Relaxed structures from a DFT study of Mg in place of Al paired with O in place of N at the 180° domain wall on (11-20) in wurtzite AlN

They can include metastable forms and reference structures, such as a clean host or a free molecule. Learned potentials proposed many of the starting structures, and made any amorphous part.

The defect with the wall at one place (Al119MgN119O), relaxed in r2SCAN+rVV10:
240
Lattice="9.9454 0 0 0 10.7515 0 -0.0003 2.6871 23.3518" pbc="T T T"
N 2.796 2.965 0.82
Al 4.711 2.978 0.822
N 7.768 2.967 0.82
Al 9.683 2.978 0.823
N 0.31 4.741 0.822
Al 2.225 4.729 0.823
N 5.282 4.742 0.819
Al 7.197 4.73 0.822
N 2.796 8.34 0.82
N 7.768 8.343 0.82
Al 4.711 8.353 0.822
Al 9.684 8.354 0.824
N 0.313 10.116 0.827
Al 2.227 10.104 0.825
N 5.281 10.117 0.821
Al 7.196 10.106 0.823
Al 4.697 0.272 2.345
Al 9.67 0.272 2.347
Al 2.211 2.059 2.344
Al 7.183 2.06 2.344
Al 4.697 5.647 2.344
Al 9.67 5.648 2.345
Al 2.211 7.434 2.345
Al 7.183 7.435 2.344
N 2.807 0.274 2.353
N 7.779 0.274 2.352
N 0.32 2.058 2.352
N 5.293 2.058 2.35
N 2.806 5.649 2.352
N 7.779 5.65 2.351
N 0.32 7.433 2.352
N 5.293 7.433 2.351
N 2.801 2.956 3.901
Al 4.699 2.958 3.897
N 7.774 2.957 3.9
Al 9.672 2.958 3.898
Al 2.212 4.748 3.898
Al 7.185 4.748 3.897
N 0.315 4.75 3.901
N 5.288 4.75 3.9
N 2.802 8.332 3.901
Al 4.699 8.334 3.898
N 7.774 8.332 3.901
Al 9.672 8.334 3.899
N 0.315 10.126 3.902
Al 2.213 10.124 3.899
N 5.288 10.126 3.901
Al 7.185 10.124 3.898
N 0.319 2.057 5.449
N 5.292 2.057 5.449
N 7.778 5.649 5.45
N 5.292 7.433 5.45
N 7.778 11.025 5.45
Al 2.21 2.059 5.452
Al 7.182 2.059 5.451
N 2.805 5.649 5.451
Al 4.696 5.647 5.452
Al 9.669 5.647 5.452
N 0.319 7.432 5.45
Al 2.21 7.434 5.452
Al 7.182 7.435 5.452
N 2.806 11.025 5.45
Al 4.696 11.023 5.452
Al 9.669 11.023 5.452
N 2.794 2.965 6.982
Al 4.709 2.977 6.973
N 7.767 2.965 6.979
Al 9.681 2.978 6.971
N 0.308 4.74 6.982
Al 2.223 4.729 6.974
N 5.28 4.741 6.981
Al 7.195 4.729 6.973
N 2.794 8.34 6.982
N 7.767 8.341 6.981
Al 4.709 8.352 6.974
Al 9.682 8.352 6.973
N 0.308 10.115 6.98
Al 2.224 10.103 6.973
N 5.28 10.116 6.981
Al 7.195 10.104 6.973
Al 2.897 2.04 8.614
Al 7.867 2.04 8.611
N 4.811 2.052 8.611
N 9.783 2.051 8.608
Al 0.41 5.665 8.615
N 2.324 5.652 8.613
Al 5.382 5.665 8.615
N 7.298 5.652 8.611
Al 2.897 7.415 8.615
N 4.811 7.428 8.611
Al 7.868 7.416 8.614
N 9.783 7.427 8.61
Al 0.41 11.039 8.611
N 2.325 11.028 8.611
Al 5.382 11.04 8.614
N 7.298 11.029 8.61
Al 0.426 2.961 10.125
N 2.315 2.96 10.145
Al 5.396 2.961 10.133
N 7.287 2.961 10.139
Al 2.911 4.748 10.139
N 4.801 4.746 10.143
Al 7.883 4.747 10.136
N 9.774 4.744 10.145
Al 0.424 8.332 10.134
N 2.314 8.335 10.143
Al 5.396 8.334 10.137
N 7.287 8.336 10.142
Al 2.912 10.12 10.134
N 4.802 10.12 10.143
Al 7.882 10.12 10.133
N 9.773 10.118 10.138
Al 2.91 2.059 11.694
N 4.807 2.064 11.691
Al 7.88 2.058 11.681
N 9.778 2.058 11.682
Al 0.422 5.644 11.696
N 2.318 5.641 11.696
Al 5.393 5.645 11.695
N 7.293 5.643 11.691
Al 2.908 7.436 11.695
N 4.805 7.436 11.692
Al 7.878 7.436 11.693
N 9.777 7.435 11.69
Al 0.427 11.018 11.678
N 2.322 11.021 11.688
Al 5.393 11.021 11.692
N 7.292 11.021 11.689
Al 0.428 2.969 13.194
Al 5.404 2.962 13.236
N 7.309 2.959 13.236
N 4.803 4.745 13.243
Al 7.879 4.761 13.249
Al 0.425 8.335 13.235
N 2.321 8.341 13.241
Al 5.392 8.331 13.245
N 7.29 8.335 13.24
Al 2.911 10.129 13.242
N 4.807 10.127 13.244
Al 7.879 10.119 13.234
N 9.778 10.132 13.229
N 2.306 2.946 13.256
N 9.78 4.738 13.256
Al 2.905 4.752 13.254
O 9.718 1.988 14.663
Al 2.952 2.069 14.81
N 4.85 2.055 14.782
Al 7.813 2.056 14.787
Al 0.422 5.672 14.812
N 2.324 5.654 14.795
Al 5.392 5.652 14.799
N 7.282 5.655 14.784
Al 2.907 7.443 14.801
N 4.804 7.444 14.795
Al 7.882 7.441 14.797
N 9.779 7.468 14.781
Al 0.428 10.974 14.782
N 2.306 11.039 14.791
Al 5.404 11.011 14.798
N 7.309 11.015 14.793
N 2.433 2.951 16.335
N 7.326 2.955 16.343
N 4.827 4.761 16.35
N 9.737 4.872 16.338
N 2.315 8.342 16.347
N 7.293 8.334 16.349
N 4.803 10.129 16.344
N 9.779 10.15 16.343
Mg 0.408 2.974 16.378
Al 5.394 2.962 16.359
Al 2.919 4.743 16.352
Al 7.886 4.778 16.353
Al 0.417 8.34 16.354
Al 5.393 8.334 16.353
Al 2.904 10.133 16.357
Al 7.879 10.123 16.363
Al 2.918 2.067 17.898
N 2.32 5.649 17.899
Al 0.413 5.659 17.895
Al 5.392 5.651 17.91
N 7.282 5.652 17.913
Al 2.903 7.439 17.905
N 4.801 7.444 17.902
Al 7.881 7.439 17.911
N 9.778 7.462 17.912
Al 0.42 11.022 17.934
N 2.324 11.019 17.907
Al 5.391 11.018 17.91
N 7.281 11.008 17.904
N 4.826 12.81 17.911
Al 7.886 12.801 17.93
N 9.737 12.747 18.003
Al 0.414 2.945 19.463
N 2.32 2.955 19.457
Al 5.392 2.961 19.462
N 7.282 2.963 19.467
Al 2.9 4.748 19.451
Al 7.882 4.749 19.455
N 4.799 4.752 19.457
N 9.779 4.751 19.455
Al 0.424 8.331 19.468
N 2.321 8.331 19.46
Al 5.392 8.334 19.458
N 7.288 8.332 19.461
Al 2.906 10.124 19.459
N 4.803 10.125 19.46
Al 7.883 10.122 19.459
N 9.778 10.108 19.475
Al 0.423 5.642 21.011
N 2.314 5.647 21.008
Al 5.396 5.646 21.011
N 7.287 5.649 21.01
Al 2.911 7.432 21.013
N 4.801 7.432 21.009
Al 7.883 7.433 21.013
N 9.773 7.427 21.014
Al 0.421 11.025 21.018
N 2.313 11.024 21.01
Al 5.397 11.025 21.012
N 7.288 11.026 21.008
Al 2.907 12.812 21.011
N 4.798 12.809 21.011
Al 7.886 12.814 21.015
N 9.774 12.81 21.033
Al 0.412 2.978 22.544
N 2.328 2.965 22.544
Al 5.381 2.977 22.535
N 7.295 2.966 22.544
Al 2.897 4.728 22.533
N 4.812 4.742 22.54
Al 7.869 4.729 22.534
N 9.785 4.741 22.543
N 2.326 8.34 22.541
N 7.298 8.342 22.541
Al 0.41 8.351 22.535
Al 5.383 8.353 22.533
Al 2.896 10.104 22.534
N 4.812 10.117 22.54
Al 7.87 10.105 22.534
N 9.785 10.114 22.545

The defect with the wall at one place (Al119MgN119O), relaxed in r2SCAN+rVV10:
240
Lattice="9.9454 0 0 0 10.7515 0 -0.0003 2.6871 23.3518" pbc="T T T"
N 2.803 2.966 0.816
Al 4.718 2.977 0.82
N 7.775 2.965 0.817
Al 9.69 2.976 0.817
N 0.317 4.74 0.814
Al 2.233 4.729 0.816
N 5.289 4.741 0.816
Al 7.203 4.728 0.82
N 2.802 8.341 0.817
N 7.776 8.341 0.819
Al 4.718 8.354 0.82
Al 9.69 8.354 0.821
N 0.317 10.116 0.816
Al 2.232 10.105 0.82
N 5.289 10.117 0.817
Al 7.203 10.104 0.821
N 2.813 0.273 2.348
Al 4.704 0.271 2.343
N 7.785 0.272 2.349
Al 9.676 0.269 2.34
N 0.327 2.055 2.344
Al 2.218 2.057 2.338
N 5.298 2.058 2.349
Al 7.188 2.057 2.34
N 2.813 5.65 2.345
Al 4.705 5.65 2.339
Al 9.674 5.649 2.331
Al 2.218 7.436 2.341
N 5.299 7.434 2.349
Al 7.189 7.436 2.345
N 7.785 5.649 2.351
N 0.326 7.432 2.351
N 2.808 2.958 3.894
Al 4.707 2.958 3.898
N 7.778 2.958 3.894
Al 9.672 2.955 3.884
N 0.322 4.746 3.888
Al 2.22 4.747 3.887
Al 7.19 4.748 3.9
N 5.293 4.753 3.897
N 2.807 8.332 3.897
Al 4.707 8.334 3.901
N 7.782 8.33 3.902
Al 9.678 8.333 3.902
N 0.323 10.123 3.896
Al 2.222 10.124 3.899
N 5.295 10.125 3.898
Al 7.192 10.124 3.901
N 0.322 2.069 5.435
Al 2.221 2.056 5.44
N 5.293 2.064 5.45
Al 7.19 2.066 5.448
N 2.791 5.648 5.442
Al 4.697 5.65 5.442
Al 9.672 5.658 5.4
N 5.297 7.433 5.449
N 2.81 11.024 5.446
N 7.779 11.029 5.447
Al 9.675 11.024 5.441
N 7.794 5.635 5.462
N 0.32 7.427 5.462
Al 2.221 7.449 5.455
Al 7.196 7.44 5.46
Al 4.708 11.02 5.451
O 0.382 4.677 6.869
Al 4.697 2.948 7.004
Al 9.672 2.911 6.988
N 2.791 2.952 6.999
N 7.794 2.976 6.997
Al 2.287 4.744 6.993
N 5.25 4.743 6.988
Al 7.148 4.757 7.016
N 2.818 8.344 6.99
Al 4.708 8.34 7.005
N 7.776 8.342 7.001
Al 9.678 8.361 7.018
Al 2.218 10.13 7.003
N 5.296 10.133 7.001
Al 7.193 10.132 7.007
N 0.321 10.157 6.987
N 0.321 2.087 8.549
N 5.297 2.066 8.55
N 2.774 5.643 8.549
N 7.667 5.64 8.542
N 0.362 7.56 8.544
Al 2.221 2.061 8.569
Al 7.196 2.07 8.563
Al 4.706 5.651 8.565
Mg 9.692 5.662 8.583
N 5.273 7.45 8.556
Al 7.181 7.432 8.558
Al 2.214 7.466 8.559
N 2.807 11.023 8.555
Al 4.707 11.022 8.559
N 7.785 11.031 8.553
Al 9.683 11.028 8.56
N 2.819 2.945 10.11
Al 4.708 2.955 10.116
N 7.776 2.956 10.113
Al 9.679 2.959 10.14
Al 2.214 4.738 10.135
N 5.274 4.747 10.117
Al 7.182 4.755 10.104
N 2.818 8.341 10.118
Al 4.708 8.34 10.116
N 7.78 8.338 10.105
Al 9.686 8.348 10.101
Al 2.219 10.128 10.117
N 5.298 10.133 10.108
Al 7.197 10.128 10.111
N 0.322 10.151 10.118
N 0.362 4.684 10.208
N 0.322 2.045 11.68
Al 2.217 2.059 11.665
N 5.297 2.062 11.666
Al 7.193 2.061 11.665
Al 4.707 5.649 11.668
N 7.78 5.644 11.662
Al 9.686 5.634 11.669
N 2.818 5.652 11.673
N 0.32 7.44 11.661
Al 2.218 7.438 11.661
N 5.301 7.441 11.663
Al 7.2 7.436 11.657
N 2.812 11.02 11.667
Al 4.708 11.023 11.664
N 7.779 11.019 11.666
Al 9.676 11.019 11.673
N 2.812 2.963 13.214
Al 4.703 2.962 13.218
N 7.787 2.962 13.216
Al 9.679 2.962 13.223
N 0.326 4.747 13.239
N 5.302 4.746 13.217
Al 7.193 4.749 13.217
Al 2.214 4.751 13.221
N 2.813 8.337 13.216
Al 4.704 8.335 13.217
N 7.786 8.336 13.214
Al 9.677 8.331 13.217
N 0.327 10.116 13.22
Al 2.217 10.121 13.219
N 5.299 10.121 13.214
Al 7.189 10.12 13.219
Al 2.229 2.042 14.74
Al 7.204 2.041 14.739
N 5.288 2.054 14.746
N 2.805 5.655 14.749
Al 4.718 5.666 14.741
Al 9.688 5.667 14.75
N 0.315 7.43 14.749
Al 2.23 7.417 14.74
N 5.288 7.43 14.746
Al 7.203 7.417 14.739
N 2.802 11.03 14.746
Al 4.717 11.042 14.739
N 7.774 11.028 14.746
Al 9.69 11.04 14.741
N 0.315 2.051 14.751
N 7.772 5.654 14.75
Al 0.416 2.978 16.382
N 2.332 2.967 16.378
Al 5.389 2.977 16.38
N 7.304 2.964 16.378
Al 2.904 4.73 16.381
N 4.819 4.741 16.378
Al 7.873 4.728 16.382
N 9.787 4.74 16.385
N 2.332 8.342 16.378
N 7.304 8.341 16.377
Al 0.417 8.354 16.381
Al 5.389 8.353 16.379
Al 2.903 10.105 16.38
N 4.818 10.117 16.377
Al 7.875 10.104 16.38
N 9.79 10.117 16.379
Al 2.917 2.059 17.901
Al 0.43 5.647 17.904
N 2.321 5.65 17.91
Al 5.403 5.647 17.902
N 7.293 5.649 17.911
Al 2.917 7.435 17.901
N 4.807 7.433 17.908
Al 7.889 7.435 17.902
N 9.78 7.433 17.909
Al 0.43 11.023 17.902
N 2.321 11.025 17.908
Al 5.403 11.023 17.901
N 7.294 11.025 17.909
N 4.807 12.809 17.909
Al 7.89 12.81 17.902
N 9.78 12.808 17.91
Al 0.428 2.958 19.456
N 2.326 2.956 19.458
Al 5.401 2.958 19.455
N 7.299 2.956 19.459
Al 2.915 4.748 19.456
N 4.812 4.75 19.459
Al 7.887 4.748 19.456
N 9.785 4.75 19.46
Al 0.428 8.334 19.455
N 2.326 8.332 19.458
Al 5.401 8.334 19.455
N 7.299 8.332 19.459
Al 2.915 10.124 19.455
N 4.812 10.126 19.458
Al 7.888 10.124 19.456
N 9.785 10.126 19.459
Al 0.431 5.647 21.01
N 2.322 5.649 21.008
Al 5.404 5.647 21.009
N 7.294 5.649 21.008
Al 2.918 7.434 21.008
N 4.809 7.433 21.007
Al 7.89 7.434 21.01
N 9.781 7.432 21.007
Al 0.431 11.023 21.01
N 2.322 11.025 21.007
Al 5.404 11.023 21.009
N 7.295 11.024 21.008
Al 2.918 12.81 21.009
N 4.808 12.808 21.007
Al 7.89 12.81 21.01
N 9.781 12.808 21.008
Al 0.418 2.976 22.531
N 2.333 2.965 22.538
Al 5.391 2.977 22.531
N 7.306 2.964 22.539
Al 2.905 4.728 22.53
N 4.82 4.74 22.539
Al 7.876 4.728 22.531
N 9.792 4.74 22.538
N 2.333 8.341 22.537
N 7.306 8.34 22.54
Al 0.418 8.353 22.529
Al 5.391 8.353 22.531
Al 2.905 10.104 22.531
N 4.82 10.116 22.539
Al 7.877 10.104 22.532
N 9.792 10.116 22.54

The defect with the wall at one place (Al119MgN119O), relaxed in r2SCAN+rVV10:
240
Lattice="9.9454 0 0 0 10.7515 0 -0.0003 2.6871 23.3518" pbc="T T T"
N 2.797 2.964 0.818
Al 4.712 2.977 0.82
N 7.77 2.965 0.817
Al 9.685 2.977 0.82
N 0.312 4.739 0.817
Al 2.226 4.728 0.82
N 5.284 4.74 0.817
Al 7.198 4.728 0.819
N 2.798 8.34 0.818
N 7.77 8.341 0.817
Al 4.713 8.352 0.82
Al 9.685 8.352 0.82
N 0.312 10.115 0.816
Al 2.227 10.104 0.82
N 5.283 10.116 0.816
Al 7.198 10.104 0.818
N 2.808 0.272 2.349
Al 4.698 0.271 2.341
N 7.781 0.273 2.346
Al 9.671 0.271 2.339
N 0.322 2.056 2.349
Al 2.212 2.058 2.342
N 5.294 2.056 2.349
Al 7.185 2.058 2.341
N 2.808 5.648 2.349
Al 4.699 5.646 2.341
N 7.781 5.648 2.348
Al 9.671 5.646 2.341
N 0.322 7.431 2.347
Al 2.213 7.433 2.341
N 5.294 7.432 2.348
Al 7.185 7.433 2.34
N 2.803 2.954 3.899
Al 4.701 2.957 3.896
N 7.776 2.955 3.898
Al 9.673 2.957 3.896
N 0.317 4.748 3.897
Al 2.215 4.746 3.896
N 5.29 4.749 3.898
Al 7.187 4.747 3.895
N 2.803 8.33 3.898
Al 4.7 8.332 3.895
N 7.776 8.331 3.896
Al 9.673 8.331 3.892
N 0.318 10.123 3.895
Al 2.216 10.122 3.895
N 5.289 10.125 3.897
Al 7.186 10.122 3.891
N 0.321 2.055 5.45
N 5.293 2.057 5.449
Al 7.184 2.06 5.45
N 2.808 5.646 5.447
N 7.78 5.647 5.447
Al 9.671 5.643 5.448
N 0.322 7.429 5.442
Al 2.214 7.432 5.449
N 5.293 7.431 5.447
Al 7.183 7.431 5.446
N 2.807 11.023 5.45
Al 4.699 11.023 5.448
N 7.78 11.025 5.441
Al 9.669 11.024 5.439
Al 2.212 2.058 5.452
Al 4.698 5.644 5.451
N 2.791 2.96 6.983
Al 4.706 2.974 6.976
N 7.771 2.964 6.979
Al 9.684 2.975 6.976
N 0.312 4.738 6.977
Al 2.228 4.727 6.975
N 5.279 4.737 6.979
Al 7.194 4.728 6.973
N 2.799 8.34 6.977
N 7.768 8.34 6.973
Al 9.679 8.35 6.958
Al 4.715 8.353 6.972
N 0.307 10.113 6.97
Al 2.229 10.1 6.972
N 5.287 10.118 6.976
Al 7.2 10.102 6.96
Al 2.892 2.041 8.626
N 4.808 2.046 8.61
N 9.781 2.047 8.624
Al 7.865 2.054 8.62
Al 0.415 5.669 8.605
N 2.328 5.66 8.606
Al 5.38 5.663 8.616
N 7.295 5.655 8.605
Al 2.901 7.421 8.614
N 4.815 7.431 8.609
Al 7.868 7.411 8.605
N 9.785 7.435 8.595
N 2.302 11.02 8.623
Al 5.397 11.044 8.607
N 7.321 11.029 8.598
Al 0.409 11.056 8.568
O 9.711 10.048 10.003
N 2.318 2.969 10.141
Al 5.392 2.965 10.14
N 7.275 2.971 10.131
Al 2.908 4.752 10.141
N 4.798 4.752 10.142
Al 7.884 4.751 10.138
N 9.773 4.777 10.128
Al 0.431 8.289 10.123
Al 5.405 8.325 10.139
N 7.304 8.33 10.139
N 2.302 8.355 10.136
Al 2.952 10.132 10.149
N 4.844 10.115 10.127
Al 7.816 10.117 10.129
Al 0.422 2.987 10.153
Al 2.917 2.055 11.698
N 4.825 2.074 11.694
Al 7.884 2.089 11.699
N 9.735 2.186 11.682
Al 5.391 5.646 11.699
N 7.292 5.646 11.692
Al 0.416 5.653 11.7
N 2.314 5.654 11.691
Al 2.903 7.444 11.703
N 4.802 7.441 11.687
Al 7.878 7.435 11.708
N 9.778 7.463 11.686
Mg 0.408 11.039 11.725
N 2.433 11.014 11.68
Al 5.391 11.026 11.705
N 7.325 11.017 11.686
Al 0.412 2.972 13.239
N 2.318 2.962 13.244
Al 2.901 4.752 13.248
N 4.8 4.756 13.247
N 7.28 8.319 13.249
Al 2.917 10.13 13.241
Al 5.39 2.963 13.254
N 7.28 2.965 13.257
Al 7.88 4.751 13.254
N 9.776 4.775 13.256
Al 0.419 8.334 13.277
N 2.322 8.331 13.251
Al 5.39 8.33 13.254
N 4.825 10.121 13.256
Al 7.884 10.113 13.273
N 9.736 10.059 13.347
Al 2.898 2.061 14.797
N 4.797 2.064 14.801
Al 7.88 2.062 14.801
N 9.778 2.063 14.798
Al 0.422 5.642 14.813
N 2.32 5.644 14.804
Al 5.39 5.646 14.804
N 7.286 5.644 14.805
Al 2.905 7.437 14.805
N 4.801 7.436 14.804
Al 7.881 7.434 14.805
N 9.777 7.419 14.818
Al 0.412 11.008 14.809
N 2.318 11.019 14.8
Al 5.391 11.024 14.808
N 7.28 11.027 14.811
Al 0.418 2.952 16.352
N 2.316 2.956 16.354
Al 5.391 2.956 16.352
N 7.289 2.957 16.356
Al 2.906 4.746 16.354
N 4.803 4.748 16.355
Al 7.878 4.747 16.354
N 9.776 4.743 16.36
Al 0.416 8.335 16.358
N 2.316 8.333 16.356
Al 5.392 8.335 16.353
N 7.29 8.335 16.354
Al 2.902 10.126 16.352
N 4.801 10.124 16.357
Al 7.881 10.128 16.356
N 9.777 10.126 16.378
Al 2.906 2.061 17.904
N 4.804 2.061 17.906
Al 7.878 2.061 17.905
N 9.776 2.061 17.909
Al 0.419 5.643 17.907
N 2.318 5.645 17.906
Al 5.392 5.644 17.904
N 7.29 5.645 17.906
Al 2.905 7.437 17.905
N 4.804 7.436 17.906
Al 7.879 7.437 17.905
N 9.776 7.434 17.911
Al 0.421 11.021 17.915
N 2.319 11.021 17.909
Al 5.391 11.02 17.906
N 7.288 11.021 17.91
Al 0.421 2.958 19.455
N 2.319 2.956 19.459
Al 5.394 2.957 19.453
N 7.291 2.957 19.459
Al 2.908 4.748 19.454
N 4.805 4.749 19.458
Al 7.88 4.748 19.454
N 9.778 4.749 19.461
Al 0.421 8.333 19.456
N 2.319 8.332 19.459
Al 5.394 8.333 19.454
N 7.291 8.332 19.459
Al 2.908 10.124 19.455
N 4.805 10.124 19.46
Al 7.88 10.124 19.456
N 9.778 10.124 19.466
Al 0.425 5.647 21.011
N 2.316 5.648 21.008
Al 5.398 5.647 21.01
N 7.288 5.648 21.008
Al 2.911 7.434 21.01
N 4.802 7.432 21.007
Al 7.884 7.434 21.01
N 9.774 7.432 21.009
Al 0.425 11.023 21.014
N 2.316 11.024 21.009
Al 5.398 11.022 21.01
N 7.288 11.024 21.009
Al 2.911 12.809 21.009
N 4.802 12.808 21.007
Al 7.884 12.809 21.01
N 9.775 12.808 21.008
Al 0.413 2.976 22.531
N 2.328 2.964 22.539
Al 5.385 2.977 22.53
N 7.3 2.965 22.538
Al 2.899 4.728 22.531
N 4.814 4.74 22.538
Al 7.871 4.728 22.531
N 9.787 4.74 22.54
N 2.328 8.34 22.539
N 7.3 8.34 22.539
Al 0.412 8.352 22.532
Al 5.385 8.352 22.531
Al 2.899 10.103 22.532
N 4.814 10.115 22.539
Al 7.871 10.103 22.531
N 9.786 10.115 22.541

The defect with the wall at one place (Al119MgN119O), relaxed in r2SCAN+rVV10:
240
Lattice="9.9454 0 0 0 10.7515 0 -0.0003 2.6871 23.3518" pbc="T T T"
N 2.798 2.964 0.818
Al 4.712 2.977 0.82
N 7.77 2.965 0.817
Al 9.685 2.977 0.821
N 0.312 4.74 0.818
Al 2.227 4.728 0.82
N 5.284 4.74 0.817
Al 7.199 4.728 0.819
N 2.798 8.341 0.817
N 7.77 8.341 0.817
Al 4.713 8.353 0.819
Al 9.685 8.353 0.82
N 0.312 10.116 0.817
Al 2.227 10.104 0.819
N 5.284 10.116 0.816
Al 7.199 10.104 0.819
N 2.808 0.273 2.348
Al 4.699 0.272 2.339
N 7.781 0.273 2.348
Al 9.672 0.271 2.339
N 0.322 2.056 2.35
Al 2.213 2.058 2.342
N 5.295 2.057 2.348
Al 7.185 2.058 2.341
N 2.808 5.648 2.349
Al 4.699 5.647 2.341
N 7.781 5.648 2.348
Al 9.672 5.646 2.34
N 0.322 7.431 2.347
Al 2.213 7.433 2.34
N 5.295 7.432 2.348
Al 7.185 7.434 2.34
N 2.803 2.956 3.899
Al 4.701 2.957 3.897
N 7.777 2.956 3.897
Al 9.675 2.957 3.899
N 0.318 4.747 3.896
Al 2.216 4.748 3.898
N 5.29 4.749 3.896
Al 7.188 4.748 3.896
N 2.804 8.332 3.896
Al 4.702 8.332 3.896
N 7.777 8.332 3.896
Al 9.674 8.331 3.894
N 0.318 10.123 3.896
Al 2.217 10.123 3.897
N 5.29 10.125 3.895
Al 7.188 10.124 3.895
Al 2.215 2.062 5.448
N 5.289 2.062 5.449
Al 7.188 2.062 5.445
Al 4.701 5.644 5.445
N 7.777 5.643 5.448
Al 9.674 5.641 5.444
N 0.318 7.434 5.446
Al 2.217 7.435 5.443
N 5.29 7.436 5.448
Al 7.187 7.434 5.441
N 2.802 11.02 5.45
Al 4.7 11.023 5.441
N 7.779 11.021 5.448
Al 9.676 11.022 5.436
N 0.317 2.06 5.453
N 2.803 5.643 5.45
N 2.803 2.958 7.004
Al 4.694 2.96 7.003
N 7.784 2.958 6.998
Al 9.675 2.957 7.009
N 0.323 4.742 6.998
Al 2.213 4.747 7.007
N 5.292 4.744 6.998
Al 7.183 4.744 7.001
N 2.809 8.339 6.995
Al 4.7 8.335 7
N 7.78 8.339 6.994
Al 9.668 8.331 6.99
N 0.322 10.117 6.997
Al 2.22 10.124 7.005
N 5.295 10.121 6.991
Al 7.179 10.12 6.991
N 0.309 2.035 8.545
Al 2.232 2.037 8.54
N 5.28 2.055 8.527
Al 7.189 2.057 8.528
N 2.796 5.662 8.53
Al 4.711 5.665 8.526
N 7.769 5.653 8.522
Al 9.682 5.669 8.517
N 0.308 7.436 8.518
Al 2.229 7.424 8.52
N 5.285 7.429 8.527
Al 7.198 7.409 8.515
N 2.803 11.02 8.537
Al 4.719 11.044 8.515
N 7.768 11.032 8.53
Al 9.654 11.05 8.475
O 9.707 10.031 10.041
N 9.793 4.772 10.148
N 4.875 10.113 10.141
Al 7.773 10.106 10.149
Al 0.413 3.003 10.18
N 2.333 2.973 10.159
Al 5.381 2.986 10.169
N 7.287 2.978 10.152
Al 2.895 4.736 10.171
N 4.809 4.75 10.161
Al 7.876 4.734 10.168
Al 0.405 8.311 10.158
Al 5.396 8.338 10.168
N 7.319 8.328 10.155
N 2.303 8.364 10.16
Al 2.956 10.107 10.182
Al 2.919 2.052 11.691
N 4.819 2.07 11.695
Al 7.887 2.087 11.694
N 9.733 2.177 11.684
Al 5.395 5.648 11.694
N 7.288 5.649 11.694
Al 0.42 5.653 11.698
N 2.311 5.658 11.694
Al 2.902 7.443 11.698
N 4.795 7.438 11.688
Al 7.881 7.432 11.705
N 9.772 7.454 11.694
Mg 0.407 11.035 11.71
N 2.426 11.015 11.678
Al 5.395 11.031 11.703
N 7.316 11.024 11.69
Al 0.412 2.969 13.24
N 2.318 2.96 13.242
N 4.8 4.757 13.246
N 7.277 8.319 13.247
Al 2.913 10.129 13.242
Al 5.39 2.964 13.255
N 7.28 2.963 13.256
Al 2.902 4.75 13.251
Al 7.88 4.75 13.256
N 9.776 4.772 13.256
Al 0.418 8.333 13.28
N 2.321 8.329 13.251
Al 5.388 8.331 13.255
N 4.822 10.122 13.254
Al 7.883 10.112 13.273
N 9.735 10.059 13.342
Al 2.897 2.06 14.796
N 4.796 2.063 14.801
Al 7.879 2.061 14.8
N 9.777 2.062 14.798
Al 0.421 5.641 14.813
N 2.319 5.643 14.804
Al 5.389 5.645 14.803
N 7.285 5.644 14.804
Al 2.904 7.436 14.805
N 4.8 7.435 14.804
Al 7.879 7.434 14.804
N 9.775 7.418 14.819
Al 0.411 11.007 14.806
N 2.317 11.019 14.799
Al 5.389 11.023 14.807
N 7.279 11.026 14.81
Al 0.418 2.951 16.352
N 2.316 2.955 16.354
Al 5.391 2.955 16.352
N 7.288 2.956 16.355
Al 2.905 4.746 16.354
N 4.803 4.747 16.355
Al 7.878 4.746 16.354
N 9.775 4.742 16.36
Al 0.415 8.334 16.358
N 2.315 8.332 16.356
Al 5.391 8.334 16.353
N 7.289 8.334 16.354
Al 2.901 10.126 16.351
N 4.799 10.124 16.357
Al 7.881 10.127 16.355
N 9.776 10.126 16.377
Al 2.905 2.06 17.904
N 4.803 2.06 17.906
Al 7.878 2.06 17.905
N 9.776 2.06 17.909
Al 0.419 5.642 17.907
N 2.317 5.644 17.906
Al 5.392 5.644 17.904
N 7.29 5.645 17.906
Al 2.905 7.437 17.904
N 4.803 7.436 17.906
Al 7.878 7.437 17.905
N 9.776 7.434 17.911
Al 0.42 11.021 17.914
N 2.318 11.021 17.909
Al 5.391 11.02 17.905
N 7.288 11.021 17.91
Al 0.421 2.957 19.454
N 2.319 2.956 19.458
Al 5.394 2.957 19.453
N 7.291 2.956 19.459
Al 2.907 4.747 19.454
N 4.805 4.749 19.458
Al 7.88 4.748 19.454
N 9.777 4.748 19.461
Al 0.42 8.332 19.456
N 2.318 8.332 19.459
Al 5.393 8.333 19.453
N 7.291 8.332 19.459
Al 2.908 10.123 19.454
N 4.805 10.124 19.46
Al 7.88 10.124 19.455
N 9.777 10.124 19.466
Al 0.425 5.646 21.011
N 2.316 5.648 21.008
Al 5.398 5.646 21.009
N 7.288 5.648 21.008
Al 2.911 7.433 21.01
N 4.802 7.432 21.007
Al 7.884 7.434 21.01
N 9.774 7.431 21.009
Al 0.425 11.022 21.013
N 2.316 11.024 21.009
Al 5.398 11.022 21.01
N 7.288 11.024 21.009
Al 2.911 12.809 21.009
N 4.802 12.808 21.007
Al 7.884 12.809 21.01
N 9.775 12.808 21.009
Al 0.413 2.976 22.531
N 2.328 2.964 22.539
Al 5.385 2.977 22.53
N 7.3 2.965 22.538
Al 2.899 4.728 22.531
N 4.814 4.74 22.538
Al 7.872 4.728 22.531
N 9.787 4.74 22.54
N 2.328 8.34 22.539
N 7.3 8.34 22.539
Al 0.412 8.352 22.532
Al 5.385 8.352 22.53
Al 2.899 10.103 22.531
N 4.814 10.116 22.539
Al 7.871 10.104 22.531
N 9.787 10.115 22.541
